Relaxed structures: F-43m SiC(110) on F-43m ScNiBi(110)

2 cells of SiC(110) on 1 of ScNiBi(110), with [001] along [1-10]; the film is strained by +0.7% and +0.7% in the plane and −0.1% along its normal. The learned potential PET-MAD placed the film on the substrate, for up to three pairs of terminations. DFT then relaxed up to 6 Å on each side of the interface, with the rest of the substrate held and the rest of the film rigid, and the same atoms of each slab alone.

The strained slab of F-43m SiC(110) alone (24 C and 24 Si atoms), relaxed in r2SCAN+rVV10:
48
Lattice="4.3807 0 0 0 6.1952 0 0 0 30.24" pbc="T T F"
C 1.616 1.725 6.693
C 1.616 4.823 6.694
Si 2.459 0.176 6.913
Si 2.459 3.274 6.913
C 3.792 0.177 8.19
Si 0.477 1.726 8.152
C 3.792 3.275 8.189
Si 0.477 4.824 8.152
C 1.563 1.726 9.741
C 1.563 4.824 9.741
Si 2.656 0.177 9.755
Si 2.657 3.275 9.755
C 3.766 0.177 11.279
Si 0.477 1.726 11.275
C 3.766 3.274 11.278
Si 0.477 4.823 11.275
Si 2.664 0.177 12.815
C 1.572 1.725 12.815
Si 2.664 3.274 12.815
C 1.572 4.823 12.815
C 3.762 0.176 14.352
Si 0.473 1.725 14.352
C 3.762 3.274 14.352
Si 0.473 4.823 14.352
Si 2.664 0.177 15.889
C 1.572 1.725 15.888
Si 2.664 3.274 15.889
C 1.572 4.823 15.888
C 3.762 0.176 17.425
Si 0.473 1.725 17.425
C 3.762 3.274 17.425
Si 0.473 4.823 17.425
Si 2.666 0.177 18.96
C 1.576 1.726 18.956
Si 2.666 3.275 18.96
C 1.576 4.824 18.956
C 3.758 0.178 20.497
Si 0.471 1.726 20.471
C 3.758 3.276 20.497
Si 0.471 4.824 20.471
C 1.601 1.723 22.043
C 1.601 4.821 22.043
Si 2.664 0.174 22.075
Si 2.664 3.272 22.075
Si 0.248 1.724 23.302
Si 0.248 4.822 23.302
C 3.811 0.174 23.533
C 3.811 3.271 23.533
